Relaxed structures: I4/mmm CsAuCl3(001) on P42/nmc ZrO2(001)

1 cell of CsAuCl3(001) on 4 of ZrO2(001), with [100] along [100]; the film is strained by −1.8% and −1.8% in the plane and +0.8% along its normal. The learned potential PET-MAD placed the film on the substrate, for up to three pairs of terminations. DFT then relaxed up to 6 Å on each side of the interface, with the rest of the substrate held and the rest of the film rigid, and the same atoms of each slab alone.

The interface (10 Au, 30 Cl, 10 Cs, 56 O and 28 Zr atoms), relaxed in r2SCAN+rVV10:
134
Lattice="7.1917 0 0 0 7.1917 0 0 0 60.48" pbc="T T F"
O 1.779 0.008 7.162
O 5.375 0.008 7.162
O 1.779 3.603 7.162
O 5.375 3.603 7.162
Zr 1.781 1.804 8.11
Zr 5.377 1.804 8.11
Zr 1.781 5.4 8.11
Zr 5.377 5.4 8.11
O 3.58 1.808 9.047
O 7.176 1.808 9.047
O 3.58 5.404 9.047
O 7.176 5.404 9.047
O 1.781 0.009 9.779
O 5.377 0.009 9.779
O 1.781 3.605 9.779
O 5.377 3.605 9.779
Zr 3.577 0.001 10.749
Zr 7.173 0.001 10.749
Zr 3.577 3.597 10.749
Zr 7.173 3.597 10.749
O 3.589 1.799 11.754
O 7.185 1.799 11.754
O 3.589 5.395 11.754
O 7.185 5.395 11.754
O 1.796 0 12.359
O 5.392 0 12.359
O 1.796 3.596 12.359
O 5.392 3.596 12.359
Zr 1.798 1.798 13.369
Zr 5.394 1.798 13.369
Zr 1.798 5.394 13.369
Zr 5.394 5.394 13.369
O 0 1.798 14.41
O 3.596 1.798 14.41
O 0 5.394 14.41
O 3.596 5.394 14.41
O 1.798 0 14.928
O 5.394 0 14.928
O 1.798 3.596 14.928
O 5.394 3.596 14.928
Zr 0 0 15.969
Zr 3.596 0 15.969
Zr 0 3.596 15.969
Zr 3.596 3.596 15.969
O 0 1.798 17.01
O 3.596 1.798 17.01
O 0 5.394 17.01
O 3.596 5.394 17.01
O 1.798 0 17.529
O 5.394 0 17.529
O 1.798 3.596 17.529
O 5.394 3.596 17.529
Zr 1.798 1.798 18.57
Zr 5.394 1.798 18.57
Zr 1.798 5.394 18.57
Zr 5.394 5.394 18.57
O 0.002 1.804 19.598
O 3.6 1.792 19.575
O 3.593 5.402 19.599
O 7.188 5.389 19.572
O 1.789 0.003 20.179
O 5.389 0 20.203
O 1.799 3.596 20.154
O 5.38 3.599 20.206
Zr 0.002 0.014 21.192
Zr 0.009 3.587 21.168
Zr 3.588 3.606 21.2
Zr 3.594 7.184 21.191
O 3.489 1.794 22.134
O 7.154 5.392 22.121
O 7.007 1.804 22.179
O 3.607 5.401 22.192
O 1.717 3.593 22.782
O 1.696 0.004 22.868
O 5.272 3.602 23.048
O 5.293 7.189 23.021
Zr 1.907 1.825 23.76
Zr 1.506 5.366 23.754
Zr 5.514 1.792 23.949
Zr 5.079 5.407 23.971
O 0.16 1.845 24.801
O 3.592 1.865 24.775
O 3.239 5.347 24.812
O 7.011 5.313 24.767
Cl 5.294 7.168 26.545
Cs 1.691 7.17 26.985
Au 5.288 7.148 28.918
Au 1.692 3.553 29.148
Cl 0.026 1.93 29.204
Cl 3.352 1.924 29.203
Cl 0.031 5.181 29.179
Cl 3.357 5.176 29.177
Cl 5.286 7.14 31.271
Cs 5.287 3.551 31.814
Cs 1.691 7.142 31.844
Cl 1.692 3.549 32.187
Cl 3.616 1.601 34.518
Cl 6.932 1.624 34.506
Au 1.692 3.55 34.513
Cl 3.642 5.474 34.513
Cl 6.958 5.497 34.515
Au 5.287 7.145 34.513
Cl 1.692 3.549 36.84
Cs 5.288 3.548 37.229
Cs 1.691 7.146 37.228
Cl 5.288 7.144 37.617
Cl 0.046 1.879 39.943
Cl 3.362 1.901 39.945
Au 1.691 3.549 39.943
Cl 0.02 5.197 39.948
Cl 3.336 5.22 39.936
Au 5.288 7.145 39.943
Cl 5.287 7.145 42.269
Cs 5.287 3.55 42.657
Cs 1.693 7.144 42.659
Cl 1.692 3.549 43.047
Cl 3.616 1.601 45.378
Cl 6.932 1.624 45.366
Au 1.692 3.55 45.373
Cl 3.642 5.474 45.373
Cl 6.958 5.497 45.375
Au 5.287 7.145 45.373
Cl 1.692 3.549 47.699
Cs 5.285 3.549 48.102
Cs 1.688 7.148 48.054
Cl 5.284 7.15 48.572
Cl 0.033 1.891 50.774
Cl 3.356 1.901 50.782
Au 1.688 3.549 50.785
Cl 0.028 5.203 50.767
Cl 3.343 5.207 50.761
Au 5.286 7.148 50.906
Cs 1.694 7.143 53.069
Cl 5.287 7.141 53.233

The strained slab of I4/mmm CsAuCl3(001) alone (10 Au, 30 Cl and 10 Cs atoms), relaxed in r2SCAN+rVV10:
50
Lattice="7.1917 0 0 0 7.1917 0 0 0 40.32" pbc="T T F"
Cl 5.299 7.166 6.866
Cs 1.706 7.188 7.058
Au 5.299 7.133 9.198
Au 1.702 3.538 9.343
Cl 0.05 5.176 9.31
Cl 3.351 5.181 9.315
Cl 0.053 1.892 9.382
Cl 3.356 1.898 9.383
Cl 5.299 7.111 11.542
Cs 5.295 3.535 12.003
Cs 1.704 7.124 12.055
Cl 1.696 3.533 12.403
Cl 3.62 1.585 14.734
Cl 6.936 1.609 14.722
Au 1.696 3.534 14.729
Cl 3.646 5.459 14.729
Cl 6.962 5.482 14.731
Au 5.291 7.129 14.729
Cl 1.696 3.533 17.055
Cs 5.292 3.533 17.445
Cs 1.695 7.13 17.443
Cl 5.292 7.129 17.832
Cl 0.05 1.863 20.159
Cl 3.366 1.886 20.161
Au 1.695 3.534 20.159
Cl 0.024 5.181 20.163
Cl 3.34 5.205 20.152
Au 5.292 7.13 20.159
Cl 5.291 7.129 22.485
Cs 5.291 3.534 22.873
Cs 1.697 7.128 22.875
Cl 1.696 3.533 23.262
Cl 3.62 1.585 25.593
Cl 6.936 1.609 25.582
Au 1.696 3.534 25.589
Cl 3.646 5.459 25.589
Cl 6.962 5.482 25.591
Au 5.291 7.129 25.589
Cl 1.696 3.533 27.915
Cs 5.289 3.534 28.318
Cs 1.692 7.133 28.27
Cl 5.288 7.134 28.787
Cl 0.037 1.876 30.989
Cl 3.36 1.885 30.997
Au 1.692 3.534 31.001
Cl 0.031 5.187 30.983
Cl 3.347 5.191 30.977
Au 5.29 7.132 31.122
Cs 1.698 7.127 33.285
Cl 5.291 7.126 33.449
